Relaxed structures from a DFT study of S at the Σ7 (111) twist grain boundary in fcc Cu

They can include metastable forms and reference structures, such as a clean host or a free molecule. Learned potentials proposed many of the starting structures, and made any amorphous part.

A slab (Cu273S), relaxed in r2SCAN with the first 42 atoms held:
274
Lattice="10.0342 5.7932 0 -10.0342 5.7932 0 0 0 37.83" pbc="T T F"
Cu -1.196 1.985 16.758
Cu 1.238 2.7 16.771
Cu -3.12 3.577 16.845
Cu 3.57 3.576 16.845
Cu -7.377 4.401 16.824
Cu -0.688 4.401 16.824
Cu 6.002 4.401 16.824
Cu -5.055 5.263 16.818
Cu 1.634 5.263 16.818
Cu 8.324 5.262 16.818
Cu -9.389 6.02 16.764
Cu -2.7 6.02 16.764
Cu 3.989 6.02 16.764
Cu -6.956 6.858 16.823
Cu -0.267 6.858 16.823
Cu 6.422 6.858 16.823
Cu -4.541 7.778 16.758
Cu 2.148 7.778 16.758
Cu -2.107 8.493 16.771
Cu 4.583 8.493 16.771
Cu 0.225 9.37 16.845
Cu -6.488 5.548 18.933
Cu 0.201 5.548 18.933
Cu 6.891 5.547 18.933
Cu -1.233 1.346 19.019
Cu -3.642 2.269 18.954
Cu 3.047 2.269 18.954
Cu 0.613 3.101 19.006
Cu -1.733 3.868 18.957
Cu 4.956 3.868 18.957
Cu -4.057 4.72 18.957
Cu 2.633 4.72 18.957
Cu -8.827 6.426 19.011
Cu -2.138 6.426 19.011
Cu 4.552 6.426 19.011
Cu -4.577 7.139 19.019
Cu 2.112 7.139 19.019
Cu -0.297 8.062 18.954
Cu -2.732 8.894 19.006
Cu 3.957 8.894 19.006
Cu 1.612 9.661 18.957
Cu -0.712 10.513 18.957
S -4.562 3.846 4.841
Cu -4.061 2.397 6.433
Cu -6.065 4.136 6.436
Cu -3.557 5.004 6.433
Cu 0.214 1.641 6.517
Cu 2.599 2.471 6.519
Cu -1.666 3.292 6.508
Cu 4.993 3.291 6.516
Cu 0.701 4.125 6.518
Cu 3.083 4.942 6.518
Cu 5.475 5.743 6.527
Cu -7.936 5.791 6.528
Cu -1.189 5.796 6.527
Cu -5.53 6.63 6.509
Cu 1.175 6.605 6.518
Cu 7.876 6.58 6.525
Cu 3.544 7.409 6.507
Cu -3.114 7.457 6.524
Cu -0.736 8.266 6.514
Cu 1.621 9.087 6.524
Cu -2.647 9.909 6.513
Cu -0.268 10.743 6.514
Cu -2.662 2.188 8.539
Cu -4.561 3.845 8.523
Cu -2.183 4.678 8.54
Cu -6.472 5.487 8.541
Cu -4.077 6.318 8.538
Cu 5.005 7.162 8.538
Cu 3.088 8.82 8.538
Cu -0.734 0.534 8.561
Cu 1.65 1.366 8.565
Cu -0.273 3.02 8.553
Cu 2.128 3.845 8.565
Cu 4.512 4.669 8.566
Cu 0.221 5.497 8.566
Cu 6.907 5.5 8.561
Cu 2.614 6.335 8.552
Cu -1.696 7.156 8.559
Cu -5.993 7.971 8.553
Cu 0.691 7.978 8.562
Cu -3.609 8.815 8.561
Cu -1.217 9.638 8.557
Cu 1.172 10.463 8.561
Cu -1.221 1.911 10.608
Cu 1.168 2.743 10.609
Cu -3.128 3.567 10.601
Cu 3.563 3.561 10.613
Cu -7.427 4.395 10.615
Cu -0.74 4.396 10.612
Cu 5.951 4.395 10.614
Cu -5.036 5.223 10.599
Cu 1.658 5.228 10.611
Cu 8.34 5.225 10.613
Cu -9.336 6.05 10.612
Cu -2.648 6.049 10.612
Cu 4.044 6.052 10.609
Cu -6.95 6.874 10.611
Cu -0.262 6.876 10.614
Cu 6.427 6.877 10.615
Cu -4.558 7.701 10.608
Cu 2.131 7.71 10.608
Cu -2.172 8.531 10.611
Cu 4.519 8.535 10.597
Cu 0.22 9.361 10.615
Cu 0.22 1.64 12.667
Cu -4.083 2.471 12.671
Cu 2.605 2.47 12.676
Cu -1.693 3.293 12.674
Cu 4.999 3.292 12.675
Cu -5.985 4.126 12.668
Cu 0.705 4.128 12.672
Cu 3.092 4.949 12.676
Cu -3.6 4.95 12.671
Cu -7.903 5.774 12.676
Cu -1.212 5.774 12.675
Cu 5.476 5.773 12.676
Cu -5.517 6.607 12.671
Cu 1.172 6.609 12.673
Cu 7.861 6.61 12.677
Cu -3.125 7.433 12.67
Cu 3.568 7.435 12.664
Cu -0.736 8.264 12.677
Cu 1.655 9.086 12.68
Cu -2.642 9.918 12.673
Cu -0.255 10.745 12.677
Cu -0.742 0.544 14.725
Cu 1.656 1.352 14.727
Cu -2.658 2.196 14.746
Cu -0.24 3.027 14.722
Cu -4.546 3.859 14.745
Cu -2.159 4.661 14.745
Cu 4.532 4.66 14.747
Cu -6.466 5.504 14.738
Cu 0.223 5.505 14.739
Cu 6.912 5.504 14.737
Cu -4.086 6.336 14.724
Cu 2.604 6.337 14.721
Cu -1.688 7.145 14.725
Cu 5.001 7.145 14.726
Cu -6.002 7.988 14.743
Cu 0.687 7.988 14.747
Cu -3.584 8.82 14.726
Cu 3.106 8.82 14.725
Cu -1.201 9.652 14.749
Cu 1.186 10.454 14.745
Cu 2.144 3.86 14.75
Cu -3.145 3.611 21.04
Cu 3.544 3.611 21.04
Cu -5.529 4.453 21.03
Cu 1.161 4.453 21.031
Cu -7.916 5.257 21.03
Cu -1.226 5.257 21.03
Cu 5.463 5.257 21.031
Cu -6.028 6.921 21.034
Cu 0.661 6.92 21.035
Cu 7.35 6.921 21.034
Cu 0.2 9.404 21.04
Cu -2.183 10.246 21.031
Cu -0.266 0.296 21.055
Cu 1.63 1.972 21.053
Cu -0.767 2.778 21.052
Cu -3.611 6.089 21.055
Cu 3.078 6.089 21.054
Cu -1.714 7.765 21.052
Cu 4.975 7.765 21.053
Cu -4.111 8.571 21.053
Cu 2.578 8.571 21.053
Cu 0.196 1.677 23.114
Cu -2.196 2.501 23.107
Cu -4.581 3.337 23.108
Cu 2.108 3.336 23.108
Cu -6.968 4.158 23.104
Cu -0.278 4.158 23.104
Cu 6.411 4.159 23.104
Cu -2.666 4.984 23.108
Cu 4.024 4.984 23.107
Cu -5.06 5.817 23.105
Cu 1.63 5.817 23.105
Cu 8.319 5.817 23.105
Cu -7.451 6.64 23.104
Cu -0.762 6.64 23.105
Cu 5.928 6.64 23.104
Cu -3.148 7.47 23.114
Cu 3.541 7.469 23.114
Cu -5.541 8.295 23.108
Cu 1.148 8.294 23.108
Cu -1.237 9.13 23.107
Cu 0.679 10.777 23.108
Cu -1.239 1.397 25.175
Cu -3.629 2.224 25.173
Cu 3.061 2.224 25.173
Cu 0.674 3.053 25.175
Cu -1.715 3.879 25.172
Cu 4.974 3.879 25.173
Cu -4.104 4.709 25.173
Cu 2.585 4.708 25.173
Cu -6.494 5.535 25.171
Cu 0.195 5.535 25.171
Cu 6.884 5.535 25.171
Cu -8.883 6.362 25.174
Cu -2.194 6.362 25.175
Cu 4.496 6.362 25.175
Cu -4.584 7.19 25.174
Cu 2.106 7.19 25.175
Cu -0.284 8.017 25.172
Cu -2.671 8.846 25.175
Cu 4.018 8.846 25.174
Cu 1.63 9.672 25.173
Cu -0.76 10.502 25.172
Cu -0.287 0.291 27.239
Cu 1.625 1.946 27.239
Cu -0.764 2.774 27.239
Cu -3.153 3.601 27.238
Cu 3.536 3.601 27.238
Cu -5.542 4.429 27.238
Cu 1.147 4.429 27.238
Cu -7.931 5.256 27.238
Cu -1.242 5.256 27.238
Cu 5.448 5.256 27.238
Cu -3.631 6.084 27.24
Cu 3.058 6.084 27.239
Cu -6.02 6.911 27.238
Cu 0.669 6.911 27.238
Cu 7.358 6.912 27.238
Cu -1.72 7.739 27.239
Cu 4.969 7.739 27.239
Cu -4.109 8.567 27.239
Cu 2.581 8.567 27.24
Cu 0.191 9.394 27.237
Cu -2.198 10.222 27.238
Cu 0.193 1.664 29.298
Cu -2.196 2.492 29.297
Cu -4.585 3.32 29.297
Cu 2.104 3.32 29.298
Cu -6.974 4.147 29.297
Cu -0.285 4.147 29.297
Cu 6.405 4.147 29.298
Cu -2.674 4.975 29.297
Cu 4.016 4.975 29.298
Cu -5.063 5.803 29.298
Cu 1.626 5.802 29.297
Cu 8.316 5.802 29.297
Cu -7.452 6.63 29.297
Cu -0.763 6.629 29.297
Cu 5.927 6.63 29.297
Cu -3.152 7.457 29.298
Cu 3.538 7.457 29.299
Cu -5.541 8.285 29.298
Cu 1.149 8.285 29.297
Cu -1.241 9.113 29.297
Cu 0.671 10.768 29.297
Cu -1.239 1.387 31.34
Cu -3.628 2.214 31.34
Cu 3.062 2.214 31.34
Cu 0.673 3.042 31.34
Cu -1.717 3.87 31.339
Cu 4.973 3.869 31.34
Cu -4.105 4.697 31.34
Cu 2.584 4.697 31.34
Cu -6.494 5.525 31.34
Cu 0.195 5.524 31.339
Cu 6.884 5.525 31.34
Cu -8.883 6.352 31.339
Cu -2.194 6.352 31.34
Cu 4.496 6.352 31.34
Cu -4.584 7.18 31.34
Cu 2.106 7.18 31.339
Cu -0.283 8.007 31.338
Cu -2.672 8.835 31.34
Cu 4.018 8.835 31.34
Cu 1.629 9.663 31.339
Cu -0.761 10.49 31.338

A slab (Cu272S), relaxed in r2SCAN with the first 42 atoms held:
273
Lattice="10.0342 5.7932 0 -10.0342 5.7932 0 0 0 37.83" pbc="T T F"
Cu -1.196 1.985 16.758
Cu 1.238 2.7 16.771
Cu -3.12 3.577 16.845
Cu 3.57 3.576 16.845
Cu -7.377 4.401 16.824
Cu -0.688 4.401 16.824
Cu 6.002 4.401 16.824
Cu -5.055 5.263 16.818
Cu 1.634 5.263 16.818
Cu 8.324 5.262 16.818
Cu -9.389 6.02 16.764
Cu -2.7 6.02 16.764
Cu 3.989 6.02 16.764
Cu -6.956 6.858 16.823
Cu -0.267 6.858 16.823
Cu 6.422 6.858 16.823
Cu -4.541 7.778 16.758
Cu 2.148 7.778 16.758
Cu -2.107 8.493 16.771
Cu 4.583 8.493 16.771
Cu 0.225 9.37 16.845
Cu -6.488 5.548 18.933
Cu 0.201 5.548 18.933
Cu 6.891 5.547 18.933
Cu -1.233 1.346 19.019
Cu -3.642 2.269 18.954
Cu 3.047 2.269 18.954
Cu 0.613 3.101 19.006
Cu -1.733 3.868 18.957
Cu 4.956 3.868 18.957
Cu -4.057 4.72 18.957
Cu 2.633 4.72 18.957
Cu -8.827 6.426 19.011
Cu -2.138 6.426 19.011
Cu 4.552 6.426 19.011
Cu -4.577 7.139 19.019
Cu 2.112 7.139 19.019
Cu -0.297 8.062 18.954
Cu -2.732 8.894 19.006
Cu 3.957 8.894 19.006
Cu 1.612 9.661 18.957
Cu -0.712 10.513 18.957
Cu 0.217 1.64 6.51
Cu -4.083 2.468 6.511
Cu 2.606 2.468 6.511
Cu -1.694 3.296 6.511
Cu 4.995 3.295 6.511
Cu -5.995 4.124 6.511
Cu 0.695 4.123 6.511
Cu -3.606 4.951 6.511
Cu 3.084 4.95 6.511
Cu -7.906 5.778 6.511
Cu -1.216 5.778 6.512
Cu 5.473 5.778 6.512
Cu -5.517 6.606 6.511
Cu 1.172 6.606 6.511
Cu 7.862 6.606 6.512
Cu -3.128 7.434 6.51
Cu 3.562 7.434 6.51
Cu -0.739 8.261 6.512
Cu 1.65 9.089 6.511
Cu -2.65 9.917 6.512
Cu -0.261 10.744 6.511
Cu -0.739 0.535 8.553
Cu 1.65 1.363 8.553
Cu -2.651 2.19 8.554
Cu -0.261 3.018 8.553
Cu -4.561 3.846 8.554
Cu 2.128 3.845 8.554
Cu -2.173 4.672 8.554
Cu 4.517 4.672 8.554
Cu -6.473 5.5 8.555
Cu 0.217 5.5 8.555
Cu 6.906 5.501 8.555
Cu -4.084 6.328 8.553
Cu 2.606 6.328 8.552
Cu -1.695 7.156 8.553
Cu 4.995 7.156 8.553
Cu -5.996 7.983 8.554
Cu 0.694 7.983 8.554
Cu -3.606 8.811 8.553
Cu 3.084 8.811 8.553
Cu -1.216 9.639 8.554
Cu 1.172 10.466 8.554
Cu -1.215 1.912 10.609
Cu 1.175 2.741 10.609
Cu -3.126 3.567 10.612
Cu 3.563 3.567 10.613
Cu -7.426 4.394 10.611
Cu -0.737 4.394 10.611
Cu 5.953 4.394 10.611
Cu -5.036 5.224 10.611
Cu 1.653 5.224 10.611
Cu 8.342 5.224 10.611
Cu -9.338 6.049 10.609
Cu -2.648 6.05 10.609
Cu 4.042 6.05 10.609
Cu -6.95 6.878 10.611
Cu -0.261 6.878 10.611
Cu 6.429 6.878 10.611
Cu -4.56 7.705 10.609
Cu 2.129 7.705 10.608
Cu -2.17 8.534 10.609
Cu 4.519 8.534 10.609
Cu 0.218 9.36 10.613
Cu 0.222 1.641 12.667
Cu -4.081 2.471 12.677
Cu 2.608 2.471 12.677
Cu -1.69 3.294 12.676
Cu 4.999 3.294 12.676
Cu -5.986 4.127 12.673
Cu 0.703 4.127 12.673
Cu -3.598 4.952 12.676
Cu 3.091 4.952 12.676
Cu -7.902 5.774 12.673
Cu -1.213 5.775 12.673
Cu 5.477 5.775 12.673
Cu -5.517 6.609 12.673
Cu 1.173 6.609 12.673
Cu 7.863 6.609 12.673
Cu -3.123 7.434 12.667
Cu 3.566 7.435 12.667
Cu -0.737 8.264 12.677
Cu 1.655 9.086 12.676
Cu -2.641 9.921 12.673
Cu -0.253 10.745 12.676
Cu -0.742 0.544 14.724
Cu 1.656 1.351 14.726
Cu -2.657 2.195 14.746
Cu -0.24 3.027 14.724
Cu -4.546 3.859 14.749
Cu 2.144 3.86 14.749
Cu -2.158 4.66 14.746
Cu 4.532 4.661 14.746
Cu -6.467 5.505 14.738
Cu 0.223 5.505 14.738
Cu 6.912 5.505 14.738
Cu -4.087 6.337 14.724
Cu 2.603 6.338 14.724
Cu -1.689 7.145 14.727
Cu 5.001 7.145 14.726
Cu -6.002 7.988 14.746
Cu 0.688 7.988 14.746
Cu -3.584 8.82 14.724
Cu 3.105 8.82 14.725
Cu -1.201 9.652 14.749
Cu 1.186 10.454 14.746
Cu -3.145 3.613 21.041
Cu 3.543 3.612 21.039
Cu -5.53 4.456 21.03
Cu 1.16 4.456 21.031
Cu -7.918 5.259 21.029
Cu -1.227 5.26 21.032
Cu 5.462 5.259 21.03
Cu -6.03 6.923 21.033
Cu 0.66 6.923 21.034
Cu 7.349 6.922 21.035
Cu 0.198 9.406 21.041
Cu -2.184 10.248 21.033
Cu -0.267 0.298 21.054
Cu 1.629 1.974 21.052
Cu -0.767 2.78 21.053
Cu -3.612 6.091 21.053
Cu 3.078 6.091 21.053
Cu -1.714 7.766 21.054
Cu 4.974 7.768 21.053
Cu -4.111 8.573 21.052
Cu 2.576 8.573 21.054
Cu 0.197 1.68 23.114
Cu -2.196 2.504 23.108
Cu -4.582 3.34 23.107
Cu 2.107 3.341 23.106
Cu -6.968 4.163 23.103
Cu -0.278 4.162 23.104
Cu 6.41 4.161 23.103
Cu -2.666 4.988 23.107
Cu 4.022 4.986 23.106
Cu -5.06 5.822 23.104
Cu 1.63 5.821 23.105
Cu 8.319 5.82 23.104
Cu -7.452 6.643 23.102
Cu -0.758 6.643 23.108
Cu 5.926 6.643 23.104
Cu -3.147 7.472 23.114
Cu 3.541 7.472 23.113
Cu -5.541 8.298 23.104
Cu 1.148 8.3 23.111
Cu -1.238 9.131 23.11
Cu 0.677 10.78 23.109
Cu -1.238 1.402 25.173
Cu -3.631 2.229 25.171
Cu 3.059 2.229 25.167
Cu 0.674 3.056 25.176
Cu -1.716 3.883 25.17
Cu 4.97 3.883 25.172
Cu -4.105 4.715 25.169
Cu 2.583 4.711 25.175
Cu -6.495 5.541 25.17
Cu 0.2 5.534 25.177
Cu 6.884 5.54 25.168
Cu -8.883 6.367 25.174
Cu -2.19 6.365 25.172
Cu 4.492 6.364 25.173
Cu -4.585 7.197 25.172
Cu 2.104 7.197 25.175
Cu -0.284 8.022 25.178
Cu 4.016 8.85 25.171
Cu -2.675 8.851 25.175
Cu 1.629 9.68 25.175
Cu -0.764 10.506 25.172
Cu -0.29 0.293 27.236
Cu 1.623 1.948 27.241
Cu -0.767 2.778 27.238
Cu -3.155 3.607 27.234
Cu 3.535 3.607 27.239
Cu -5.541 4.43 27.232
Cu -7.93 5.26 27.239
Cu -1.236 5.257 27.24
Cu 5.447 5.263 27.234
Cu -3.627 6.089 27.233
Cu 3.054 6.091 27.238
Cu -6.019 6.915 27.234
Cu 0.67 6.913 27.241
Cu 7.359 6.917 27.234
Cu -1.723 7.744 27.239
Cu 4.966 7.74 27.235
Cu -4.11 8.573 27.24
Cu 2.58 8.575 27.24
Cu 0.192 9.403 27.24
Cu -2.203 10.225 27.241
Cu 1.152 4.425 27.256
Cu 0.18 1.67 29.292
Cu -2.201 2.503 29.293
Cu -4.586 3.32 29.291
Cu 2.121 3.305 29.308
Cu -0.274 4.148 29.31
Cu 6.387 4.149 29.307
Cu -6.976 4.162 29.302
Cu -2.67 4.979 29.288
Cu 4.016 4.992 29.29
Cu -5.06 5.803 29.288
Cu 1.627 5.8 29.308
Cu 8.305 5.805 29.292
Cu -7.446 6.634 29.283
Cu -0.771 6.642 29.29
Cu 5.929 6.639 29.292
Cu -3.162 7.467 29.3
Cu 3.534 7.472 29.293
Cu -5.542 8.284 29.282
Cu 1.144 8.291 29.289
Cu -1.24 9.125 29.29
Cu 0.674 10.789 29.306
Cu -1.257 1.388 31.329
Cu -3.635 2.222 31.334
Cu -1.717 3.875 31.337
Cu -4.101 4.7 31.328
Cu -6.485 5.517 31.337
Cu 6.864 5.523 31.338
Cu 0.173 5.551 31.333
Cu -2.202 6.364 31.339
Cu 4.488 6.372 31.329
Cu -4.566 7.177 31.335
Cu 2.1 7.191 31.337
Cu -0.29 8.024 31.333
Cu -2.671 8.85 31.333
Cu 4.013 8.851 31.342
Cu 1.623 9.67 31.332
Cu -0.759 10.51 31.337
Cu 0.637 3.059 31.375
Cu 4.957 3.871 31.353
Cu 2.568 4.738 31.372
Cu -8.88 6.364 31.353
S 2.924 2.369 31.628
